Relaxed surfaces of Y3ZnLiAs4 (R3m)

Miller indices refer to the conventional cell with roughly a = 4.1 Å, c = 40.4 Å. A slab's termination, or an adsorbate's site, needn't be the most stable one. Unless it was free, the lattice is the bulk crystal's, which may come from another functional.

A (10-17) slab (16 As, 4 Li, 12 Y and 4 Zn atoms), relaxed in r2SCAN+rVV10 with the first 16 atoms held:
36
Lattice="4.1206 0 0 -2.0603 15.8061 0 0 0 26.2849" pbc="T T F"
As 0 9.654 11.205
Y 2.06 11.745 11.308
As 0 13.766 11.455
Y 0 0.037 11.567
As 2.06 2.058 11.714
Y 0 4.135 11.826
As 2.06 6.14 11.983
Li 0 7.453 12.568
Zn 0 10.117 13.716
As 2.06 11.534 14.238
Y 0 13.625 14.341
As 2.06 15.646 14.488
Y 2.06 1.917 14.6
As 0 3.938 14.747
Y 2.06 6.015 14.859
As 0 8.02 15.016
As 2.06 7.843 8.097
Zn 0 6.501 8.173
Y 0 9.922 8.432
As 2.06 11.913 8.359
As 0 0.165 8.613
Y 0 13.957 8.654
As 0 4.176 8.807
Y 2.06 2.174 8.888
Li 2.06 5.466 9.522
Zn 2.06 8.214 10.625
Li 2.06 9.375 15.662
Zn 2.06 12.004 16.848
As 0 13.456 17.274
Y 2.06 15.52 17.282
As 2.06 1.719 17.551
Y 0 3.799 17.552
As 2.06 5.805 17.822
Y 0 7.901 17.821
As 2.06 9.88 18.173
Li 0 11.22 18.687

A (0001) slab (4 As, 1 Li, 3 Y and 1 Zn atoms), relaxed in r2SCAN+rVV10 with the first 3 atoms held:
9
Lattice="4.1206 0 0 -2.0603 3.5685 0 0 0 27.0757" pbc="T T F"
As 0 0 11.943
Y 0 2.379 13.649
As 2.06 1.19 15.289
Zn 0 0 8.109
As 0 2.379 8.39
Y 2.06 1.19 10.401
Y 0 0 17.057
As 0 2.379 18.626
Li 2.06 1.19 19.515

A (1 0 -1 10) slab (16 As, 4 Li, 12 Y and 4 Zn atoms), relaxed in r2SCAN+rVV10 with the first 18 atoms held:
36
Lattice="4.1206 0 0 0 17.9442 0 0 0 24.6263" pbc="T T F"
As 2.06 6.118 10.322
Y 0 4.115 10.506
As 2.06 2.049 10.747
Li 0 7.511 10.677
Y 0 0.032 10.944
As 2.06 15.91 11.184
Zn 0 10.331 11.358
Y 0 13.894 11.381
As 2.06 11.815 11.633
As 0 8.484 12.994
Y 2.06 6.481 13.178
Li 2.06 9.877 13.349
As 0 4.415 13.419
Y 2.06 2.398 13.616
As 0 0.332 13.856
Zn 2.06 12.696 14.03
Y 2.06 16.259 14.053
As 0 14.181 14.304
As 0 3.598 7.689
Y 2.06 1.723 7.937
Li 2.06 5.033 7.88
As 0 17.555 8.042
Y 2.06 15.649 8.38
As 0 13.555 8.466
Y 2.06 11.647 8.842
As 0 9.538 8.895
Zn 2.06 8.26 9.214
As 2.06 10.864 15.732
Y 0 8.848 15.763
As 2.06 6.802 16.14
Li 0 12.194 16.099
Y 0 4.795 16.193
Zn 0 15.531 16.38
Y 0 0.783 16.623
As 2.06 2.738 16.581
As 2.06 16.592 17.062
